Relaxed structures: LaFeIrSi2

Films of LaFeIrSi2 with (100) faces were cut to different thicknesses. Each has the bulk's composition, and bare surfaces. The in-plane lattice was held at the bulk's, and all atoms relaxed.

LaFeIrSi2 (I-4m2), relaxed in r2SCAN+rVV10:
{"group": "I-4m2", "cell": {"a": 4.09, "c": 10.084}, "sites": [["Fe", "2d", 0, 0.5, 0.75], ["Ir", "2c", 0, 0.5, 0.25], ["La", "2a", 0, 0, 0], ["Si", "4e", 0, 0, 0.3637]]}

The (100) surface of LaFeIrSi2 (I-4m2), 6.1 Å film, spin-polarized, relaxed in r2SCAN:
15
Lattice="4.0993 0 0 0 10.1415 0 0 0 17.0646" pbc="T T F"
Si 2.05 1.412 6.332
La 2.05 4.835 6.38
Si 2.05 8.846 6.463
Ir 0 2.492 6.669
Fe 0 7.739 6.764
La 0 0.064 8.532
Fe 2.05 2.619 8.532
Si 0 3.87 8.532
Si 0 6.228 8.532
Ir 2.05 7.56 8.532
Fe 0 7.739 10.3
Ir 0 2.492 10.395
Si 2.05 8.846 10.601
Si 2.05 1.412 10.733
La 2.05 4.835 10.685

The (100) surface of LaFeIrSi2 (I-4m2), 6.1 Å film, spin-polarized, relaxed in PBEsol (doubtful):
15
Lattice="4.065 0 0 0 10.0292 0 0 0 17.0646" pbc="T T F"
Si 2.032 1.4 6.419
La 2.032 4.791 6.421
Si 2.032 8.746 6.507
Ir 0 2.493 6.614
Fe 0 7.67 6.859
La 0 0.096 8.532
Fe 2.032 2.624 8.532
Si 0 3.728 8.532
Si 0 6.122 8.532
Ir 2.032 7.433 8.532
Fe 0 7.67 10.205
Ir 0 2.493 10.45
Si 2.032 1.4 10.646
La 2.032 4.791 10.643
Si 2.032 8.746 10.558

The (100) surface of LaFeIrSi2 (I-4m2), 8.1 Å film, spin-polarized, relaxed in r2SCAN:
20
Lattice="4.0993 0 0 0 10.1415 0 0 0 19.0968" pbc="T T F"
Si 2.05 1.608 6.307
Si 2.05 8.637 6.327
La 2.05 4.856 6.389
Ir 0 2.623 6.714
Fe 0 7.594 6.703
La 0 0.017 8.254
Ir 2.05 7.542 8.475
Fe 2.05 2.64 8.627
Si 0 6.274 8.621
Si 0 3.846 8.698
Si 2.05 8.917 10.399
Si 2.05 1.203 10.476
Fe 0 7.711 10.47
Ir 0 2.471 10.622
La 2.05 5.088 10.843
Fe 2.05 2.523 12.394
Ir 2.05 7.694 12.383
La 0 9.926 12.708
Si 0 3.566 12.77
Si 0 6.679 12.79

The (100) surface of LaFeIrSi2 (I-4m2), 8.1 Å film, spin-polarized, relaxed in PBEsol:
20
Lattice="4.065 0 0 0 10.0292 0 0 0 19.0968" pbc="T T F"
Si 2.032 8.402 6.341
Si 2.032 1.648 6.408
La 2.032 4.881 6.391
Ir 0 2.698 6.695
Fe 0 7.429 6.776
La 0 0.019 8.223
Ir 2.032 7.409 8.507
Fe 2.032 2.649 8.584
Si 0 3.777 8.721
Si 0 6.22 8.753
Si 2.032 1.205 10.344
Si 2.032 8.792 10.376
Fe 0 7.663 10.513
Ir 0 2.395 10.59
La 2.032 5.033 10.874
Fe 2.032 2.414 12.321
Ir 2.032 7.712 12.402
Si 0 6.663 12.689
La 0 9.896 12.705
Si 0 3.387 12.756

The (100) surface of LaFeIrSi2 (I-4m2), 10.2 Å film, spin-polarized, relaxed in r2SCAN (doubtful):
25
Lattice="4.0993 0 0 0 10.1415 0 0 0 21.1291" pbc="T T F"
Si 2.05 1.496 6.292
La 2.05 4.823 6.346
Si 2.05 8.738 6.362
Ir 0 2.546 6.671
Fe 0 7.653 6.666
La 0 0.015 8.343
Ir 2.05 7.602 8.5
Fe 2.05 2.586 8.577
Si 0 3.847 8.587
Si 0 6.341 8.554
Si 2.05 1.264 10.565
Ir 0 2.516 10.565
La 2.05 5.118 10.565
Fe 0 7.621 10.565
Si 2.05 8.818 10.565
Si 0 3.847 12.542
Fe 2.05 2.586 12.552
Si 0 6.341 12.576
Ir 2.05 7.602 12.629
La 0 0.015 12.786
Ir 0 2.546 14.458
Fe 0 7.653 14.463
Si 2.05 1.496 14.838
La 2.05 4.823 14.783
Si 2.05 8.738 14.767

The (100) surface of LaFeIrSi2 (I-4m2), 10.2 Å film, spin-polarized, relaxed in PBEsol:
25
Lattice="4.065 0 0 0 10.0292 0 0 0 21.1291" pbc="T T F"
Si 2.032 1.465 6.408
La 2.032 4.763 6.414
Si 2.032 8.668 6.409
Ir 0 2.551 6.665
Fe 0 7.593 6.763
La 0 0.03 8.403
Ir 2.032 7.495 8.51
Fe 2.032 2.585 8.585
Si 0 3.734 8.619
Si 0 6.274 8.638
Si 2.032 1.29 10.565
Ir 0 2.456 10.565
La 2.032 5.03 10.565
Fe 0 7.552 10.565
Si 2.032 8.691 10.565
Fe 2.032 2.585 12.544
Si 0 3.734 12.51
Si 0 6.274 12.491
Ir 2.032 7.495 12.619
La 0 0.03 12.726
Fe 0 7.593 14.366
Ir 0 2.551 14.464
Si 2.032 1.465 14.721
La 2.032 4.763 14.715
Si 2.032 8.668 14.72

The (100) surface of LaFeIrSi2 (I-4m2), 12.2 Å film, spin-polarized, relaxed in r2SCAN (doubtful):
30
Lattice="4.0993 0 0 0 10.1415 0 0 0 23.1614" pbc="T T F"
Si 2.05 1.486 6.292
La 2.05 4.804 6.331
Si 2.05 8.775 6.338
Fe 0 7.665 6.641
Ir 0 2.54 6.675
La 0 0.008 8.35
Ir 2.05 7.581 8.443
Si 0 6.324 8.542
Fe 2.05 2.598 8.571
Si 0 3.859 8.585
Fe 0 7.595 10.536
Si 2.05 8.774 10.498
Si 2.05 1.324 10.566
Ir 0 2.547 10.566
La 2.05 5.112 10.584
La 0 0.041 12.578
Fe 2.05 2.524 12.626
Si 0 6.395 12.595
Ir 2.05 7.618 12.596
Si 0 3.703 12.663
Si 2.05 1.253 14.619
Fe 0 7.669 14.591
Si 2.05 8.929 14.576
Ir 0 2.51 14.718
La 2.05 5.079 14.812
Fe 2.05 2.594 16.52
Ir 2.05 7.61 16.487
Si 0 3.705 16.823
La 0 9.874 16.83
Si 0 6.557 16.869

The (100) surface of LaFeIrSi2 (I-4m2), 12.2 Å film, spin-polarized, relaxed in PBEsol:
30
Lattice="4.065 0 0 0 10.0292 0 0 0 23.1614" pbc="T T F"
Si 2.032 1.468 6.419
La 2.032 4.753 6.414
Si 2.032 8.684 6.402
Ir 0 2.549 6.683
Fe 0 7.593 6.758
La 0 0.04 8.402
Ir 2.032 7.472 8.478
Fe 2.032 2.604 8.596
Si 0 3.742 8.635
Si 0 6.249 8.628
Si 2.032 1.337 10.547
Si 2.032 8.674 10.5
Ir 0 2.499 10.609
La 2.032 5.017 10.618
Fe 0 7.521 10.555
La 0 0.003 12.544
Fe 2.032 2.507 12.606
Si 0 6.351 12.615
Ir 2.032 7.514 12.552
Si 0 3.66 12.661
Si 2.032 1.234 14.533
Si 2.032 8.757 14.527
Fe 0 7.619 14.565
Ir 0 2.458 14.683
La 2.032 5.055 14.76
Fe 2.032 2.579 16.403
Ir 2.032 7.564 16.479
Si 0 6.483 16.742
La 0 9.768 16.747
Si 0 3.669 16.759

The (100) surface of LaFeIrSi2 (I-4m2), 12.2 Å film, spin-polarized, relaxed in r2SCAN+rVV10 (doubtful):
30
Lattice="4.0909 0 0 0 10.0824 0 0 0 23.1614" pbc="T T F"
Si 2.045 1.46 6.295
La 2.045 4.786 6.338
Si 2.045 8.733 6.336
Fe 0 7.617 6.645
Ir 0 2.521 6.683
La 0 0.006 8.369
Ir 2.045 7.544 8.446
Fe 2.045 2.579 8.574
Si 0 3.839 8.59
Si 0 6.291 8.554
Fe 0 7.554 10.542
Si 2.045 8.729 10.503
Si 2.045 1.309 10.572
Ir 0 2.53 10.566
La 2.045 5.081 10.583
La 0 0.039 12.579
Fe 2.045 2.513 12.62
Si 0 6.35 12.59
Ir 2.045 7.572 12.595
Si 0 3.687 12.658
Si 2.045 1.249 14.608
Fe 0 7.62 14.588
Si 2.045 8.88 14.572
Ir 0 2.503 14.715
La 2.045 5.047 14.792
Fe 2.045 2.576 16.516
Ir 2.045 7.562 16.479
Si 0 3.692 16.825
La 0 9.827 16.823
Si 0 6.501 16.866
